Relaxed point defects in Mo5O2S8 (Cmcm)

Each is one defect in a periodic cell, named by the atoms that it adds and removes. Nearby atoms may have rearranged, and its site needn't be the most stable one. Unless it was free, the lattice is the bulk crystal's, which may come from another functional.

O in place of one Mo atom (Mo29O13S48, charge -4), loosely relaxed in r2SCAN+rVV10:
90
Lattice="7.7415 8.0358 0 7.7415 -8.0358 0 0 0 -12.3538" pbc="T T T"
S 1.504 -0.998 -10.87
S 13.976 -0.999 -10.869
S 4.656 -0.9 -10.903
S 10.824 -0.903 -10.899
S 6.203 1.774 -10.878
S 9.279 1.773 -10.878
S 4.657 4.399 -10.88
S 10.822 4.4 -10.883
S 6.3 -3.561 -10.829
S 9.179 -3.563 -10.821
S 2.947 1.761 -10.831
S 12.532 1.759 -10.834
O 7.743 -0.838 -10.538
O 7.74 4.392 -10.493
O 7.74 -6.531 -10.426
Mo 6.294 -1.689 -9.356
Mo 9.187 -1.69 -9.351
Mo 4.679 -4.44 -9.301
Mo 10.802 -4.439 -9.296
Mo 3.104 -1.85 -9.31
Mo 12.378 -1.852 -9.307
Mo 1.386 0.784 -9.272
Mo 7.741 0.803 -9.324
Mo 14.093 0.784 -9.275
Mo 4.6 0.884 -9.302
Mo 10.882 0.882 -9.301
Mo 6.281 3.572 -9.303
Mo 9.2 3.571 -9.304
Mo 7.74 6.053 -9.293
O 7.74 -0.851 -8.154
O 7.739 -4.318 -8.058
O 7.741 4.385 -8.112
O 7.742 -6.71 -8.026
S 6.297 -3.487 -7.763
S 9.184 -3.486 -7.755
S 1.524 -1.03 -7.716
S 13.958 -1.027 -7.716
S 4.693 -0.923 -7.743
S 10.789 -0.922 -7.739
S 2.968 1.76 -7.743
S 6.217 1.763 -7.743
S 9.265 1.764 -7.743
S 12.514 1.763 -7.745
S 4.671 4.401 -7.72
S 10.813 4.401 -7.724
S 4.705 -4.413 -4.659
S 10.777 -4.413 -4.659
S 3.049 -1.742 -4.654
S 12.433 -1.742 -4.653
S 1.505 0.919 -4.658
S 4.697 0.939 -4.653
S 10.785 0.94 -4.653
S 13.976 0.919 -4.658
S 6.238 -1.755 -4.644
S 9.243 -1.755 -4.644
S 6.232 3.599 -4.649
S 9.249 3.599 -4.649
O 7.741 -4.427 -4.264
O 7.741 0.925 -4.262
O 7.74 6.285 -4.271
Mo 7.741 -6.115 -3.087
Mo 6.297 -3.576 -3.075
Mo 9.185 -3.577 -3.075
Mo 1.441 -0.901 -3.088
Mo 4.647 -0.86 -3.076
Mo 10.834 -0.859 -3.076
Mo 14.041 -0.9 -3.088
Mo 7.741 -0.759 -3.075
Mo 3.093 1.822 -3.084
Mo 6.298 1.777 -3.078
Mo 9.184 1.777 -3.078
Mo 12.388 1.824 -3.084
Mo 4.633 4.491 -3.08
Mo 10.849 4.491 -3.08
Mo 7.74 4.605 -3.086
O 7.741 -4.437 -1.899
O 7.741 0.928 -1.89
O 7.741 6.286 -1.902
S 4.705 -4.413 -1.493
S 10.776 -4.414 -1.494
S 6.236 -1.759 -1.495
S 9.246 -1.76 -1.495
S 3.042 -1.739 -1.509
S 12.439 -1.74 -1.509
S 1.502 0.919 -1.517
S 4.697 0.944 -1.506
S 10.785 0.944 -1.506
S 13.98 0.919 -1.516
S 6.238 3.6 -1.514
S 9.243 3.6 -1.513

O in place of one Mo atom (Mo29O13S48, charge -1, atomic moments summing to 0.7 μB), loosely relaxed in r2SCAN+rVV10:
90
Lattice="7.7415 8.0358 0 7.7415 -8.0358 0 0 0 -12.3538" pbc="T T T"
S 6.174 -3.479 -10.863
S 14.006 -0.953 -10.857
S 12.395 1.765 -10.886
S 9.268 -3.616 -10.832
S 4.664 -0.88 -10.801
S 10.792 -0.948 -10.849
S 3.095 1.772 -10.816
S 6.255 1.781 -10.816
S 9.243 1.773 -10.843
S 4.731 4.441 -10.823
S 10.736 4.485 -10.83
O 7.473 -5.979 -10.607
S 1.499 -0.763 -10.642
O 7.75 -0.896 -10.453
O 7.767 4.436 -10.426
O 0.66 0.078 -9.497
Mo 14.084 1.015 -9.376
Mo 7.64 -4.553 -9.326
Mo 4.617 -4.466 -9.306
Mo 10.895 -4.52 -9.253
Mo 9.188 -1.775 -9.28
Mo 12.412 -1.785 -9.275
Mo 6.289 -1.71 -9.267
Mo 7.761 0.775 -9.263
Mo 10.833 0.862 -9.295
Mo 6.318 3.594 -9.25
Mo 3.113 -1.811 -9.177
Mo 4.647 0.902 -9.246
Mo 9.193 3.571 -9.25
Mo 7.803 6.066 -9.198
O 7.518 -6.066 -8.15
O 7.761 -0.91 -8.087
O 7.752 4.398 -8.041
S 12.458 1.744 -7.776
S 9.236 -3.626 -7.737
S 6.193 -3.537 -7.73
S 4.718 -0.888 -7.664
S 10.794 -0.936 -7.716
S 14.01 -0.836 -7.726
S 9.27 1.744 -7.696
S 3.045 1.775 -7.728
S 6.263 1.78 -7.687
S 10.813 4.368 -7.677
S 4.729 4.466 -7.696
S 1.579 -1.154 -7.493
S 4.708 -4.424 -4.656
S 10.789 -4.426 -4.665
S 6.244 -1.764 -4.654
S 9.251 -1.767 -4.661
S 3.056 -1.745 -4.653
S 12.448 -1.746 -4.664
S 1.51 0.918 -4.659
S 4.705 0.935 -4.66
S 10.793 0.934 -4.662
S 13.986 0.917 -4.659
S 6.244 3.592 -4.66
S 9.252 3.594 -4.659
O 7.747 -4.438 -4.272
O 7.748 0.918 -4.275
O 7.748 6.277 -4.278
Mo 7.748 -6.119 -3.09
Mo 6.309 -3.586 -3.087
Mo 9.19 -3.588 -3.092
Mo 1.446 -0.906 -3.095
Mo 4.654 -0.863 -3.085
Mo 10.844 -0.869 -3.095
Mo 14.049 -0.908 -3.094
Mo 7.75 -0.762 -3.091
Mo 3.103 1.813 -3.09
Mo 6.307 1.771 -3.091
Mo 9.188 1.77 -3.094
Mo 12.394 1.811 -3.09
Mo 4.651 4.49 -3.094
Mo 10.844 4.49 -3.088
Mo 7.747 4.596 -3.095
O 7.75 -4.439 -1.908
O 7.749 0.919 -1.909
O 7.747 6.276 -1.912
S 4.705 -4.424 -1.52
S 10.792 -4.424 -1.522
S 6.247 -1.76 -1.522
S 9.253 -1.766 -1.526
S 3.043 -1.741 -1.519
S 12.447 -1.746 -1.526
S 1.51 0.915 -1.524
S 4.706 0.938 -1.517
S 10.789 0.931 -1.525
S 13.987 0.912 -1.524
S 6.244 3.595 -1.526
S 9.249 3.593 -1.527

O in place of one Mo atom (Mo29O13S48, charge -3, atomic moments summing to 0.8 μB), loosely relaxed in r2SCAN+rVV10:
90
Lattice="7.7415 8.0358 0 7.7415 -8.0358 0 0 0 -12.3538" pbc="T T T"
S 6.166 -3.471 -10.869
S 12.403 1.762 -10.89
S 9.266 -3.583 -10.849
S 4.638 -0.883 -10.786
S 10.804 -0.942 -10.848
S 14.03 -0.947 -10.845
S 3.059 1.782 -10.835
S 6.232 1.776 -10.816
S 9.242 1.769 -10.843
S 4.736 4.45 -10.831
S 10.735 4.478 -10.822
O 7.485 -5.969 -10.618
S 1.537 -0.762 -10.596
O 7.739 -0.891 -10.457
O 7.779 4.44 -10.412
O 0.671 0.085 -9.498
Mo 14.114 1.039 -9.383
Mo 4.616 -4.472 -9.312
Mo 7.657 -4.517 -9.334
Mo 10.872 -4.49 -9.28
Mo 9.188 -1.762 -9.284
Mo 12.422 -1.783 -9.273
Mo 6.276 -1.708 -9.264
Mo 7.753 0.776 -9.267
Mo 10.837 0.862 -9.297
Mo 6.315 3.593 -9.254
Mo 4.628 0.903 -9.233
Mo 9.195 3.558 -9.24
Mo 7.827 6.07 -9.156
Mo 3.118 -1.844 -9.143
O 7.547 -6.06 -8.164
O 7.754 -0.905 -8.087
O 7.748 4.365 -8.035
S 12.473 1.744 -7.784
S 3.005 1.756 -7.752
S 9.236 -3.608 -7.745
S 6.194 -3.533 -7.73
S 4.71 -0.877 -7.653
S 10.801 -0.932 -7.718
S 14.022 -0.82 -7.721
S 9.268 1.732 -7.695
S 6.252 1.779 -7.692
S 10.828 4.349 -7.666
S 4.716 4.457 -7.703
S 1.53 -1.265 -7.4
S 4.71 -4.425 -4.661
S 10.79 -4.429 -4.672
S 6.244 -1.765 -4.66
S 9.252 -1.767 -4.666
S 3.057 -1.745 -4.662
S 12.448 -1.746 -4.668
S 1.511 0.915 -4.667
S 4.701 0.935 -4.667
S 10.794 0.936 -4.665
S 13.988 0.915 -4.661
S 6.242 3.592 -4.665
S 9.251 3.598 -4.667
O 7.749 -4.439 -4.275
O 7.747 0.921 -4.28
O 7.747 6.278 -4.278
Mo 7.751 -6.122 -3.092
Mo 6.308 -3.585 -3.089
Mo 9.193 -3.588 -3.095
Mo 1.449 -0.906 -3.099
Mo 4.654 -0.865 -3.085
Mo 10.844 -0.868 -3.097
Mo 14.048 -0.908 -3.095
Mo 7.75 -0.762 -3.096
Mo 3.102 1.813 -3.092
Mo 6.304 1.771 -3.095
Mo 9.189 1.774 -3.097
Mo 12.396 1.812 -3.09
Mo 4.649 4.489 -3.096
Mo 10.844 4.491 -3.093
Mo 7.748 4.595 -3.098
O 7.751 -4.44 -1.91
O 7.748 0.919 -1.913
O 7.748 6.275 -1.913
S 4.705 -4.422 -1.52
S 10.791 -4.426 -1.519
S 6.249 -1.759 -1.522
S 9.253 -1.765 -1.528
S 3.045 -1.742 -1.52
S 12.446 -1.746 -1.526
S 1.511 0.912 -1.522
S 4.704 0.939 -1.517
S 10.789 0.932 -1.526
S 13.989 0.912 -1.523
S 6.243 3.594 -1.528
S 9.249 3.595 -1.527

Mo in place of one O atom (Mo31O11S48, charge +2, atomic moments summing to 1.8 μB), relaxed in r2SCAN+rVV10:
90
Lattice="7.7415 8.0358 0 7.7415 -8.0358 0 0 0 -12.3538" pbc="T T T"
S 6.221 -3.693 -10.757
S 9.262 -3.693 -10.757
S 4.718 -1.039 -10.756
S 10.765 -1.039 -10.756
S 3.013 1.638 -10.75
S 12.47 1.638 -10.75
S 6.236 1.665 -10.778
S 9.247 1.665 -10.778
S 4.691 4.328 -10.766
S 10.792 4.328 -10.766
S 1.498 -0.98 -10.742
S 13.985 -0.98 -10.742
O 7.741 -1.031 -10.367
O 7.741 4.353 -10.388
O 7.741 -6.355 -10.246
Mo 7.742 -4.656 -9.181
Mo 4.643 -4.612 -9.189
Mo 10.84 -4.612 -9.189
Mo 3.1 -1.905 -9.192
Mo 6.318 -1.872 -9.168
Mo 9.165 -1.872 -9.168
Mo 12.383 -1.905 -9.192
Mo 7.741 0.668 -9.202
Mo 4.651 0.767 -9.2
Mo 10.832 0.767 -9.2
Mo 6.306 3.49 -9.212
Mo 9.177 3.49 -9.211
Mo 7.741 6.025 -9.192
Mo 1.435 0.797 -9.12
Mo 14.048 0.796 -9.12
O 7.741 -1.005 -7.997
O 7.741 4.335 -8.022
S 6.222 -3.754 -7.564
S 9.261 -3.754 -7.564
S 1.491 -1.034 -7.606
S 4.703 -1.025 -7.63
S 10.78 -1.025 -7.63
S 13.992 -1.035 -7.606
S 3.063 1.635 -7.61
S 12.42 1.635 -7.61
S 6.246 1.674 -7.642
S 9.237 1.674 -7.642
S 4.712 4.323 -7.642
S 10.771 4.323 -7.642
Mo 7.742 -5.449 -6.504
S 1.507 1.034 -4.794
S 13.977 1.034 -4.794
S 4.661 -4.331 -4.735
S 10.823 -4.331 -4.735
S 3.047 -1.677 -4.73
S 6.238 -1.667 -4.732
S 9.246 -1.667 -4.733
S 12.438 -1.677 -4.73
S 4.714 1.013 -4.717
S 10.771 1.013 -4.717
S 6.25 3.662 -4.713
S 9.235 3.662 -4.713
O 7.742 -4.399 -4.486
O 7.742 6.34 -4.368
O 7.742 1 -4.328
Mo 7.742 -6.048 -3.184
Mo 6.283 -3.503 -3.201
Mo 9.201 -3.503 -3.201
Mo 1.428 -0.826 -3.199
Mo 4.639 -0.789 -3.158
Mo 10.845 -0.789 -3.158
Mo 14.056 -0.826 -3.199
Mo 7.742 -0.684 -3.153
Mo 3.097 1.904 -3.178
Mo 12.387 1.904 -3.178
Mo 4.657 4.57 -3.154
Mo 10.827 4.57 -3.154
Mo 7.742 4.671 -3.153
Mo 6.304 1.847 -3.141
Mo 9.18 1.847 -3.141
O 7.742 -4.363 -2.071
O 7.742 0.987 -1.963
O 7.742 6.375 -1.999
S 4.709 -4.339 -1.6
S 10.775 -4.339 -1.6
S 3.018 -1.655 -1.597
S 6.234 -1.703 -1.602
S 9.25 -1.703 -1.602
S 12.466 -1.655 -1.597
S 1.499 0.995 -1.623
S 4.685 1.014 -1.586
S 10.8 1.014 -1.586
S 13.985 0.995 -1.623
S 6.24 3.673 -1.575
S 9.244 3.673 -1.575

Mo in place of one O atom (Mo31O11S48, charge -2), loosely relaxed in r2SCAN+rVV10:
90
Lattice="7.7415 8.0358 0 7.7415 -8.0358 0 0 0 -12.3538" pbc="T T T"
S 14.029 -1.079 -10.89
S 12.425 1.729 -10.884
S 9.276 -3.677 -10.761
S 6.28 -3.649 -10.81
S 1.531 -0.96 -10.811
S 4.732 -0.983 -10.809
S 10.813 -1.015 -10.811
S 3.045 1.698 -10.77
S 6.26 1.696 -10.798
S 9.282 1.677 -10.809
S 4.702 4.344 -10.781
S 10.792 4.373 -10.836
O 7.767 -6.347 -10.357
O 7.788 -0.984 -10.41
O 7.763 4.33 -10.437
Mo 14.02 0.782 -9.369
Mo 4.677 -4.516 -9.271
Mo 3.122 -1.876 -9.258
Mo 10.901 0.788 -9.257
Mo 9.216 3.509 -9.256
Mo 7.801 6.034 -9.264
Mo 7.726 -4.665 -9.181
Mo 10.856 -4.554 -9.192
Mo 12.429 -1.858 -9.249
Mo 6.332 -1.827 -9.238
Mo 9.217 -1.835 -9.215
Mo 7.776 0.695 -9.234
Mo 1.439 0.805 -9.175
Mo 4.666 0.806 -9.227
Mo 6.331 3.514 -9.233
O 7.785 4.358 -8.067
O 7.771 -0.977 -8.04
S 6.248 -3.661 -7.652
S 1.517 -0.999 -7.657
S 4.718 -1.003 -7.675
S 10.845 -0.987 -7.657
S 14.13 -0.936 -7.658
S 6.273 1.699 -7.663
S 9.307 1.69 -7.688
S 12.597 1.749 -7.669
S 4.745 4.388 -7.662
S 10.807 4.362 -7.693
S 9.253 -3.666 -7.635
S 3.055 1.674 -7.64
Mo 7.091 -6.811 -7.001
S 1.42 0.987 -4.805
S 4.681 -4.356 -4.713
S 10.772 -4.348 -4.72
S 3.032 -1.678 -4.726
S 6.227 -1.694 -4.712
S 9.233 -1.685 -4.707
S 12.429 -1.675 -4.721
S 4.686 1.007 -4.719
S 10.767 1.01 -4.718
S 13.987 0.997 -4.737
S 6.223 3.666 -4.713
S 9.226 3.662 -4.718
O 7.709 6.34 -4.352
O 7.727 -4.348 -4.334
O 7.723 0.986 -4.33
Mo 7.733 -6.041 -3.155
Mo 1.41 -0.832 -3.181
Mo 4.63 -0.793 -3.153
Mo 3.067 1.885 -3.159
Mo 7.726 4.668 -3.151
Mo 6.283 -3.513 -3.144
Mo 9.172 -3.511 -3.147
Mo 10.831 -0.789 -3.141
Mo 14.019 -0.847 -3.146
Mo 7.723 -0.691 -3.142
Mo 6.286 1.848 -3.145
Mo 9.163 1.841 -3.146
Mo 12.353 1.898 -3.135
Mo 4.631 4.564 -3.145
Mo 10.819 4.565 -3.149
O 7.727 -4.364 -1.965
O 7.724 0.992 -1.961
O 7.734 6.353 -1.972
S 10.769 -4.361 -1.58
S 4.678 -4.342 -1.569
S 3.015 -1.661 -1.594
S 6.216 -1.689 -1.576
S 9.234 -1.691 -1.576
S 12.425 -1.676 -1.57
S 1.483 0.979 -1.6
S 4.67 1.013 -1.585
S 10.761 1.009 -1.57
S 13.963 0.991 -1.591
S 6.225 3.669 -1.575
S 9.229 3.667 -1.58

Mo in place of one O atom (Mo31O11S48, charge -4), relaxed in r2SCAN+rVV10:
90
Lattice="7.7415 8.0358 0 7.7415 -8.0358 0 0 0 -12.3538" pbc="T T T"
S 4.69 -1.004 -10.754
S 10.79 -1.003 -10.754
S 6.226 1.695 -10.772
S 9.253 1.695 -10.772
S 4.693 4.37 -10.755
S 10.786 4.369 -10.754
S 6.218 -3.679 -10.73
S 9.262 -3.679 -10.73
S 1.478 -0.936 -10.691
S 14.002 -0.934 -10.691
S 2.995 1.682 -10.707
S 12.485 1.682 -10.706
O 7.74 -1.007 -10.375
O 7.74 4.386 -10.373
O 7.74 -6.347 -10.149
Mo 4.63 -4.556 -9.155
Mo 10.85 -4.556 -9.156
Mo 3.088 -1.87 -9.177
Mo 12.392 -1.869 -9.177
Mo 6.287 -1.848 -9.185
Mo 9.192 -1.848 -9.185
Mo 7.74 0.682 -9.214
Mo 4.642 0.801 -9.193
Mo 10.838 0.802 -9.193
Mo 6.304 3.517 -9.2
Mo 9.175 3.517 -9.2
Mo 7.74 6.052 -9.151
Mo 7.74 -4.62 -9.109
Mo 1.447 0.839 -9.019
Mo 14.033 0.84 -9.019
O 7.74 -0.988 -8.008
O 7.739 4.345 -7.992
S 1.496 -1.023 -7.556
S 4.697 -1 -7.617
S 10.783 -1 -7.617
S 13.984 -1.023 -7.556
S 3.092 1.697 -7.571
S 6.249 1.692 -7.642
S 9.229 1.692 -7.641
S 12.387 1.697 -7.57
S 4.724 4.361 -7.618
S 10.755 4.361 -7.618
S 6.238 -3.722 -7.539
S 9.242 -3.723 -7.539
Mo 7.743 -5.914 -6.437
S 1.547 0.975 -5.037
S 13.939 0.975 -5.037
S 4.655 -4.365 -4.747
S 10.833 -4.365 -4.748
S 3.059 -1.691 -4.743
S 6.239 -1.684 -4.735
S 9.249 -1.684 -4.735
S 12.428 -1.69 -4.743
S 4.726 0.986 -4.738
S 10.761 0.986 -4.737
S 6.246 3.645 -4.707
S 9.243 3.645 -4.707
O 7.744 -4.349 -4.523
O 7.744 6.302 -4.393
O 7.744 0.978 -4.327
Mo 7.743 -6.075 -3.368
Mo 6.285 -3.538 -3.219
Mo 9.203 -3.538 -3.219
Mo 1.423 -0.836 -3.219
Mo 4.644 -0.804 -3.163
Mo 10.844 -0.804 -3.163
Mo 14.064 -0.836 -3.22
Mo 7.744 -0.707 -3.151
Mo 3.116 1.872 -3.186
Mo 12.371 1.871 -3.186
Mo 4.651 4.559 -3.154
Mo 10.837 4.559 -3.153
Mo 7.744 4.652 -3.15
Mo 6.301 1.826 -3.137
Mo 9.187 1.826 -3.137
O 7.744 -4.421 -2.121
O 7.744 0.967 -1.956
O 7.744 6.348 -2.006
S 1.456 1.013 -1.713
S 14.032 1.013 -1.713
S 4.716 -4.367 -1.611
S 10.771 -4.367 -1.611
S 3.011 -1.657 -1.604
S 6.235 -1.742 -1.61
S 9.252 -1.742 -1.61
S 12.477 -1.657 -1.604
S 4.681 0.992 -1.582
S 10.806 0.992 -1.581
S 6.235 3.661 -1.577
S 9.253 3.661 -1.576

Mo in place of one O atom (Mo31O11S48, charge +1, atomic moments summing to 0.9 μB), loosely relaxed in r2SCAN+rVV10:
90
Lattice="7.7415 8.0358 0 7.7415 -8.0358 0 0 0 -12.3538" pbc="T T T"
S 6.206 -3.669 -10.773
S 9.277 -3.669 -10.774
S 4.711 -1.017 -10.757
S 10.772 -1.016 -10.757
S 6.236 1.688 -10.777
S 9.247 1.688 -10.776
S 4.708 4.364 -10.767
S 10.775 4.364 -10.766
S 1.484 -0.946 -10.711
S 13.999 -0.946 -10.711
S 3.02 1.667 -10.74
S 12.462 1.667 -10.74
O 7.741 -1.012 -10.376
O 7.741 4.384 -10.376
O 7.742 -6.337 -10.229
Mo 4.62 -4.581 -9.191
Mo 7.742 -4.637 -9.199
Mo 10.863 -4.581 -9.191
Mo 3.096 -1.876 -9.186
Mo 6.317 -1.857 -9.181
Mo 9.165 -1.857 -9.181
Mo 12.387 -1.876 -9.186
Mo 7.741 0.685 -9.206
Mo 4.655 0.791 -9.198
Mo 10.827 0.791 -9.198
Mo 6.31 3.514 -9.207
Mo 9.173 3.514 -9.207
Mo 7.741 6.05 -9.164
Mo 1.457 0.863 -9.083
Mo 14.026 0.863 -9.083
O 7.741 -0.993 -8.005
O 7.741 4.35 -8.006
S 6.22 -3.75 -7.577
S 9.263 -3.75 -7.577
S 1.499 -0.998 -7.591
S 4.71 -1.009 -7.632
S 10.773 -1.009 -7.633
S 13.984 -0.998 -7.591
S 3.095 1.682 -7.593
S 6.25 1.691 -7.642
S 9.233 1.691 -7.642
S 12.388 1.682 -7.593
S 4.721 4.353 -7.638
S 10.762 4.353 -7.638
Mo 7.742 -5.588 -6.733
S 1.499 1.003 -4.791
S 13.985 1.003 -4.791
S 4.664 -4.356 -4.738
S 10.82 -4.356 -4.738
S 3.05 -1.698 -4.727
S 6.24 -1.69 -4.734
S 9.244 -1.69 -4.734
S 12.434 -1.698 -4.727
S 4.716 0.99 -4.715
S 10.768 0.99 -4.715
S 6.25 3.645 -4.709
S 9.235 3.645 -4.709
O 7.742 -4.432 -4.485
O 7.742 6.321 -4.363
O 7.742 0.982 -4.326
Mo 7.742 -6.07 -3.191
Mo 6.291 -3.533 -3.208
Mo 9.193 -3.533 -3.208
Mo 1.433 -0.847 -3.194
Mo 4.642 -0.812 -3.156
Mo 10.842 -0.812 -3.156
Mo 14.051 -0.847 -3.194
Mo 7.742 -0.706 -3.153
Mo 3.097 1.878 -3.18
Mo 12.387 1.878 -3.18
Mo 4.653 4.548 -3.152
Mo 10.832 4.549 -3.152
Mo 6.304 1.827 -3.138
Mo 9.18 1.827 -3.138
Mo 7.742 4.653 -3.148
O 7.742 -4.389 -2.067
O 7.742 0.967 -1.961
O 7.742 6.355 -1.995
S 4.714 -4.365 -1.604
S 10.77 -4.365 -1.604
S 3.023 -1.677 -1.593
S 6.238 -1.73 -1.604
S 9.247 -1.73 -1.604
S 12.461 -1.677 -1.594
S 1.5 0.974 -1.623
S 4.685 0.992 -1.585
S 10.799 0.992 -1.585
S 13.984 0.974 -1.623
S 6.238 3.654 -1.572
S 9.247 3.654 -1.572

Mo in place of one O atom (Mo31O11S48, charge -1, atomic moments summing to 0.8 μB), loosely relaxed in r2SCAN+rVV10:
90
Lattice="7.7415 8.0358 0 7.7415 -8.0358 0 0 0 -12.3538" pbc="T T T"
S 14.026 -1.067 -10.883
S 12.425 1.73 -10.878
S 9.271 -3.674 -10.764
S 6.279 -3.648 -10.809
S 1.531 -0.961 -10.813
S 4.734 -0.983 -10.807
S 10.812 -1.011 -10.807
S 3.05 1.699 -10.775
S 6.264 1.697 -10.799
S 9.285 1.679 -10.805
S 4.708 4.348 -10.785
S 10.794 4.379 -10.831
O 7.764 -6.346 -10.367
O 7.786 -0.983 -10.407
O 7.766 4.333 -10.437
Mo 14.026 0.794 -9.358
Mo 4.678 -4.512 -9.269
Mo 3.123 -1.868 -9.252
Mo 10.9 0.786 -9.251
Mo 9.217 3.512 -9.254
Mo 7.802 6.036 -9.266
Mo 7.728 -4.669 -9.187
Mo 10.858 -4.552 -9.2
Mo 12.422 -1.857 -9.25
Mo 6.334 -1.827 -9.234
Mo 9.215 -1.836 -9.213
Mo 7.777 0.697 -9.232
Mo 1.439 0.814 -9.188
Mo 4.671 0.808 -9.229
Mo 6.333 3.517 -9.234
O 7.786 4.362 -8.068
O 7.773 -0.975 -8.039
S 6.25 -3.662 -7.653
S 1.51 -0.988 -7.661
S 4.721 -0.998 -7.673
S 10.84 -0.989 -7.654
S 14.124 -0.933 -7.666
S 3.057 1.679 -7.65
S 6.274 1.702 -7.664
S 9.305 1.693 -7.685
S 12.593 1.752 -7.669
S 4.743 4.387 -7.666
S 10.807 4.369 -7.692
S 9.256 -3.672 -7.64
Mo 7.117 -6.799 -6.995
S 1.44 0.995 -4.774
S 4.679 -4.35 -4.715
S 10.77 -4.346 -4.722
S 3.03 -1.68 -4.725
S 6.226 -1.694 -4.712
S 9.226 -1.69 -4.712
S 12.425 -1.679 -4.719
S 4.687 1.001 -4.722
S 10.763 1.003 -4.717
S 13.977 1 -4.722
S 6.223 3.66 -4.714
S 9.225 3.658 -4.718
O 7.724 -4.356 -4.334
O 7.723 0.985 -4.33
O 7.715 6.337 -4.346
Mo 1.414 -0.837 -3.175
Mo 4.627 -0.796 -3.152
Mo 3.072 1.884 -3.167
Mo 7.725 4.662 -3.151
Mo 7.727 -6.038 -3.143
Mo 6.281 -3.513 -3.145
Mo 9.168 -3.512 -3.148
Mo 10.823 -0.797 -3.146
Mo 14.023 -0.85 -3.148
Mo 7.724 -0.693 -3.142
Mo 6.283 1.84 -3.148
Mo 9.163 1.839 -3.147
Mo 12.357 1.894 -3.146
Mo 4.63 4.558 -3.147
Mo 10.816 4.562 -3.15
O 7.725 -4.361 -1.963
O 7.722 0.99 -1.963
O 7.732 6.348 -1.974
S 10.766 -4.363 -1.582
S 4.677 -4.348 -1.574
S 3.014 -1.667 -1.59
S 6.216 -1.691 -1.576
S 9.23 -1.695 -1.574
S 12.423 -1.678 -1.575
S 1.488 0.979 -1.6
S 4.668 1.009 -1.585
S 10.764 1.003 -1.576
S 13.958 0.985 -1.591
S 6.222 3.661 -1.577
S 9.227 3.663 -1.579

Mo in place of one O atom (Mo31O11S48, charge -3, atomic moments summing to 1 μB), loosely relaxed in r2SCAN+rVV10:
90
Lattice="7.7415 8.0358 0 7.7415 -8.0358 0 0 0 -12.3538" pbc="T T T"
S 6.211 -3.631 -10.817
S 9.275 -3.631 -10.817
S 1.486 -0.96 -10.807
S 4.693 -0.97 -10.805
S 10.792 -0.97 -10.805
S 14 -0.96 -10.807
S 3.048 1.729 -10.81
S 6.238 1.724 -10.812
S 9.247 1.724 -10.812
S 12.437 1.73 -10.81
S 4.708 4.394 -10.809
S 10.778 4.394 -10.809
O 7.743 -0.962 -10.433
O 7.743 4.396 -10.433
O 7.743 -6.316 -10.33
Mo 7.743 -4.606 -9.231
Mo 4.632 -4.52 -9.234
Mo 10.854 -4.52 -9.234
Mo 3.088 -1.844 -9.241
Mo 6.299 -1.813 -9.242
Mo 9.187 -1.813 -9.242
Mo 12.398 -1.845 -9.241
Mo 7.743 0.72 -9.246
Mo 4.647 0.834 -9.244
Mo 10.839 0.834 -9.244
Mo 1.466 0.865 -9.208
Mo 14.019 0.864 -9.208
Mo 6.308 3.544 -9.245
Mo 9.177 3.544 -9.245
Mo 7.743 6.078 -9.23
O 7.743 -0.957 -8.063
O 7.743 4.388 -8.056
S 6.246 -3.667 -7.658
S 9.24 -3.667 -7.659
S 4.699 -0.97 -7.675
S 10.787 -0.97 -7.676
S 1.485 -0.945 -7.656
S 14.001 -0.945 -7.656
S 3.036 1.727 -7.656
S 6.243 1.723 -7.677
S 9.242 1.723 -7.677
S 12.45 1.727 -7.656
S 4.719 4.394 -7.673
S 10.767 4.394 -7.673
Mo 7.742 -6.276 -6.987
S 4.691 -4.383 -4.684
S 10.79 -4.383 -4.683
S 3.045 -1.711 -4.679
S 6.237 -1.718 -4.681
S 9.245 -1.718 -4.681
S 12.436 -1.711 -4.679
S 1.477 0.969 -4.728
S 4.7 0.971 -4.671
S 10.782 0.972 -4.671
S 14.004 0.969 -4.727
S 6.241 3.626 -4.672
S 9.24 3.626 -4.672
O 7.741 -4.407 -4.33
O 7.741 0.954 -4.286
O 7.74 6.278 -4.303
Mo 7.74 -6.068 -3.102
Mo 6.298 -3.543 -3.12
Mo 9.183 -3.543 -3.12
Mo 1.424 -0.882 -3.116
Mo 14.057 -0.882 -3.116
Mo 4.646 -0.832 -3.108
Mo 10.836 -0.832 -3.108
Mo 7.741 -0.729 -3.105
Mo 6.302 1.81 -3.097
Mo 9.179 1.81 -3.097
Mo 3.087 1.855 -3.113
Mo 12.396 1.855 -3.113
Mo 4.647 4.522 -3.104
Mo 10.835 4.522 -3.104
Mo 7.741 4.619 -3.101
O 7.741 -4.382 -1.939
O 7.741 0.952 -1.91
O 7.74 6.297 -1.917
S 4.704 -4.389 -1.539
S 10.777 -4.389 -1.54
S 3.033 -1.707 -1.539
S 6.237 -1.731 -1.537
S 9.244 -1.731 -1.537
S 12.449 -1.707 -1.539
S 1.493 0.943 -1.539
S 13.988 0.943 -1.539
S 4.684 0.971 -1.537
S 10.797 0.972 -1.538
S 6.238 3.629 -1.524
S 9.244 3.629 -1.524
